Relaxed surfaces of Ni2InP (Pmmn)

Miller indices refer to the conventional cell with roughly a = 3.4 Å, b = 5.2 Å, c = 6.4 Å. A slab's termination, or an adsorbate's site, needn't be the most stable one. Unless it was free, the lattice is the bulk crystal's, which may come from another functional.

A (001) slab (6 In, 12 Ni and 6 P atoms), relaxed in PBEsol:
24
Lattice="3.5352 0 0 0 5.2752 0 0 0 31.643" pbc="T T F"
In 0.884 1.319 7.355
Ni 2.651 2.697 8.8
Ni 2.651 5.216 8.8
P 0.884 3.956 9.025
P 2.651 1.319 10.464
Ni 0.884 0.031 10.812
Ni 0.884 2.606 10.812
In 2.651 3.956 12.317
In 0.884 1.319 13.24
Ni 2.651 2.687 14.722
Ni 2.651 5.226 14.722
P 0.884 3.956 15.199
P 2.651 1.319 16.444
Ni 0.884 0.049 16.921
Ni 0.884 2.589 16.921
In 2.651 3.956 18.403
In 0.884 1.319 19.326
Ni 2.651 2.669 20.831
Ni 2.651 5.244 20.831
P 0.884 3.956 21.179
P 2.651 1.319 22.618
Ni 0.884 0.06 22.843
Ni 0.884 2.578 22.843
In 2.651 3.956 24.288

A (101) slab (8 In, 16 Ni and 8 P atoms), relaxed in PBEsol:
32
Lattice="5.2752 0 0 0 7.0296 0 0 0 25.6667" pbc="T T F"
P 3.956 4.161 7.076
In 3.956 0.761 7.547
Ni 2.661 5.562 8.13
Ni 5.252 5.562 8.13
Ni 2.705 2.97 8.452
Ni 5.208 2.97 8.452
In 1.319 0.714 9.064
P 1.319 4.396 9.352
P 3.956 2.511 10.21
In 3.956 6.058 10.397
Ni 0.068 3.917 11.159
Ni 2.57 3.917 11.159
Ni 2.673 1.185 11.417
Ni 5.24 1.185 11.417
In 1.319 6.061 12.266
P 1.319 2.6 12.453
P 3.956 0.792 13.214
In 3.956 4.361 13.4
Ni 0.036 2.207 14.25
Ni 2.602 2.207 14.25
Ni 2.705 6.505 14.508
Ni 5.208 6.505 14.508
In 1.319 4.363 15.269
P 1.319 0.881 15.456
P 3.956 6.026 16.315
In 3.956 2.678 16.603
Ni 0.068 0.422 17.215
Ni 2.57 0.422 17.215
Ni 0.023 4.859 17.537
Ni 2.614 4.859 17.537
In 1.319 2.631 18.12
P 1.319 6.261 18.59

A (103) slab (12 In, 24 Ni and 12 P atoms), relaxed in PBEsol:
48
Lattice="5.2752 0 0 0 12.2227 0 0 0 25.096" pbc="T T F"
P 3.956 2.061 7.156
In 1.319 10.452 7.431
Ni 2.712 0.41 7.825
Ni 5.201 0.41 7.825
Ni 2.65 2.817 8.724
Ni 5.263 2.817 8.724
P 3.956 11.135 8.833
In 3.956 5.116 9.035
In 1.319 7.117 8.979
P 1.319 1.188 9.251
Ni 2.687 9.424 9.481
Ni 5.225 9.424 9.481
Ni 0.044 11.961 10.417
Ni 2.593 11.961 10.417
P 3.956 8.028 10.587
In 1.319 4.045 10.699
In 3.956 2.001 10.882
P 1.319 10.221 10.944
Ni 2.691 6.313 11.194
Ni 5.222 6.313 11.194
Ni 0.027 8.851 12.146
Ni 2.611 8.851 12.146
P 3.956 4.958 12.409
In 1.319 0.945 12.523
In 3.956 11.137 12.573
P 1.319 7.123 12.687
Ni 2.664 3.23 12.95
Ni 5.249 3.23 12.95
Ni 0.053 5.769 13.902
Ni 2.584 5.769 13.902
P 3.956 1.861 14.152
In 1.319 10.081 14.214
In 3.956 8.036 14.397
P 1.319 4.053 14.509
Ni 2.682 0.12 14.679
Ni 5.231 0.12 14.679
Ni 0.05 2.657 15.615
Ni 2.588 2.657 15.615
P 3.956 10.893 15.844
In 3.956 4.964 16.117
In 1.319 6.965 16.061
P 1.319 0.947 16.263
Ni 0.012 9.265 16.372
Ni 2.626 9.265 16.372
Ni 0.074 11.672 17.271
Ni 2.563 11.672 17.271
In 3.956 1.63 17.665
P 1.319 10.021 17.94
